Relaxed crystal structures

Sr2NbN3 (C2/c), relaxed in r2SCAN:
{"group": "C2/c", "cell": {"a": 6.022, "b": 11.235, "c": 12.569, "beta": 92.55}, "sites": [["Sr", "8f", 0.23, 0.1157, 0.4227], ["Sr", "8f", 0.2413, 0.2017, 0.8578], ["Nb", "8f", 0.2333, 0.4986, 0.3368], ["N", "4e", 0, 0.5875, 0.25], ["N", "4e", 0, 0.9977, 0.25], ["N", "8f", 0.1666, 0.338, 0.375], ["N", "8f", 0.2096, 0.0929, 0.0407]]}

Mg2NbN3 (P-3m1), relaxed in r2SCAN:
{"group": "P-3m1", "cell": {"a": 3.108, "c": 7.766}, "sites": [["Nb", "1a", 0, 0, 0], ["N", "2d", "1/3", "2/3", 0.1451], ["Mg", "2d", "1/3", "2/3", 0.6398], ["N", "1b", 0, 0, 0.5]]}

Be2NbN3 (P-3m1), relaxed in r2SCAN:
{"group": "P-3m1", "cell": {"a": 3.001, "c": 7.098}, "sites": [["Nb", "1a", 0, 0, 0], ["N", "2d", "1/3", "2/3", 0.1571], ["Be", "2d", "1/3", "2/3", 0.3966], ["N", "1b", 0, 0, 0.5]]}

Be2TcN3 (P63/mmc), relaxed in r2SCAN:
{"group": "P6_3/mmc", "cell": {"a": 2.771, "c": 14.718}, "sites": [["Tc", "2b", 0, 0, 0.25], ["N", "4f", "1/3", "2/3", 0.166], ["Be", "4f", "1/3", "2/3", 0.0508], ["N", "2a", 0, 0, 0]]}

Be2MoN3 (P63/mmc), relaxed in r2SCAN:
{"group": "P6_3/mmc", "cell": {"a": 2.854, "c": 14.592}, "sites": [["Mo", "2b", 0, 0, 0.25], ["N", "4f", "1/3", "2/3", 0.1672], ["Be", "4f", "1/3", "2/3", 0.0509], ["N", "2a", 0, 0, 0]]}

LiMo2N3 (P63/mmc), relaxed in r2SCAN:
{"group": "P6_3/mmc", "cell": {"a": 2.866, "c": 16.153}, "sites": [["Li", "2a", 0, 0, 0], ["Mo", "4f", "1/3", "2/3", 0.6624], ["N", "4f", "1/3", "2/3", 0.0868], ["N", "2c", "1/3", "2/3", 0.25]]}

Be2TcN3 (Cm), relaxed in r2SCAN:
{"group": "Cm", "cell": {"a": 5.217, "b": 8.978, "c": 4.558, "beta": 92.87}, "sites": [["Be", "4b", 0, 0.1738, 0], ["Be", "4b", 0.1859, 0.3254, 0.4907], ["Tc", "2a", 0.1775, 0, 0.4663], ["Tc", "2a", 0.5108, 0, 0.898], ["N", "2a", 0.1364, 0, 0.9014], ["N", "2a", 0.5309, 0, 0.3691], ["N", "4b", 0.1848, 0.3202, 0.8716], ["N", "4b", 0.4999, 0.3248, 0.3789]]}

Be2TcN3 (Cm), no spin, relaxed in r2SCAN:
{"group": "Cm", "cell": {"a": 5.211, "b": 8.984, "c": 4.54, "beta": 93}, "sites": [["Be", "4b", 0, 0.1742, 0], ["Be", "4b", 0.1859, 0.3248, 0.4942], ["Tc", "2a", 0.1779, 0, 0.4668], ["Tc", "2a", 0.5071, 0, 0.8909], ["N", "2a", 0.1357, 0, 0.9047], ["N", "2a", 0.529, 0, 0.3704], ["N", "4b", 0.1865, 0.3203, 0.8737], ["N", "4b", 0.5004, 0.3253, 0.3841]]}
